Relaxed point defects in SrNbO3 (Pnma)

Each is one defect in a periodic cell, named by the atoms that it adds and removes. Nearby atoms may have rearranged, and its site needn't be the most stable one. Unless it was free, the lattice is the bulk crystal's, which may come from another functional.

One interstitial O atom (Nb16O49Sr16), relaxed in r2SCAN with the lattice free:
81
Lattice="5.6987 8.0246 5.6966 -5.7254 -8.0246 5.7232 -0.0534 -16.0491 22.8396" pbc="T T T"
O -0.172 -2.051 5.513
Nb -0.027 -0.036 5.691
O -1.476 -4.33 7.066
O 1.384 -0.264 7.124
O 2.611 1.963 8.416
O -2.918 -6.013 8.48
Sr -0.116 -6.016 8.498
Nb 2.842 3.948 8.517
Sr 0.163 -2.051 8.631
O -1.415 -3.996 9.928
O 4.293 3.737 9.918
O -4.276 -8.071 10.004
O 1.448 -0.108 9.997
Sr -2.895 -6.034 11.313
O 0.098 -6.071 11.388
Nb -0.012 -4.061 11.398
Nb -0.012 -0.041 11.398
Sr 2.855 1.981 11.436
O -0.06 -2.051 11.467
O -4.341 -11.862 12.848
O -1.479 -8.002 12.791
O -1.482 -4.157 12.781
O 1.383 -4.009 12.854
O 1.383 -0.093 12.854
Nb -2.887 -8.047 14.246
Sr 0.076 -6.1 14.246
Nb 2.835 -0.007 14.235
Sr 0.039 -2.051 14.262
O 2.888 -2.051 14.291
O -2.727 -10.075 14.36
O -1.433 -7.845 15.643
O 4.28 0.067 15.622
O -4.278 -12.018 15.72
O 1.419 -7.794 15.675
O 1.423 -4.056 15.7
O -0.184 -10.075 16.91
Sr -2.869 -10.075 17.144
Nb -0.011 -8.066 17.069
Nb -0.054 -4.066 17.111
Sr 2.787 -2.051 17.064
O 0.138 -6.066 17.27
O -1.481 -12.074 18.49
O 1.371 -8.306 18.531
O -1.481 -8.076 18.49
O 2.584 -6.065 19.836
O -2.945 -14.138 19.899
Sr -0.089 -10.075 19.944
Nb 2.812 -4.079 19.943
Sr 5.553 -2.051 19.881
Nb -2.89 -12.119 19.959
O -1.445 -12.193 21.345
O 4.266 -4.282 21.34
O 1.411 -8.163 21.392
Sr -2.922 -14.116 22.733
O -0.233 -10.075 22.735
O 0.071 -14.08 22.808
Nb -0.05 -12.074 22.798
Nb -0.05 -8.076 22.797
Sr 2.829 -6.083 22.856
O -1.509 -15.994 24.201
O -1.506 -12.148 24.211
O 4.196 -7.796 24.183
O -4.354 -19.869 24.255
O 1.354 -11.875 24.251
O 1.354 -8.275 24.251
Sr 5.556 -6.11 25.614
O -2.664 -18.1 25.739
Nb -2.91 -16.074 25.66
Sr 0.05 -14.051 25.666
Nb 2.807 -11.814 25.651
Nb 2.806 -8.336 25.651
O 2.049 -10.075 26.474
O 4.257 -8.129 27.045
O -4.314 -20.013 27.116
O -1.459 -15.863 27.062
O 1.393 -12.356 27.095
Sr -2.933 -18.1 28.386
Nb -0.038 -12.085 28.489
O 0.111 -14.085 28.689
Sr 2.877 -10.075 28.689
O -2.098 -18.1 30.612
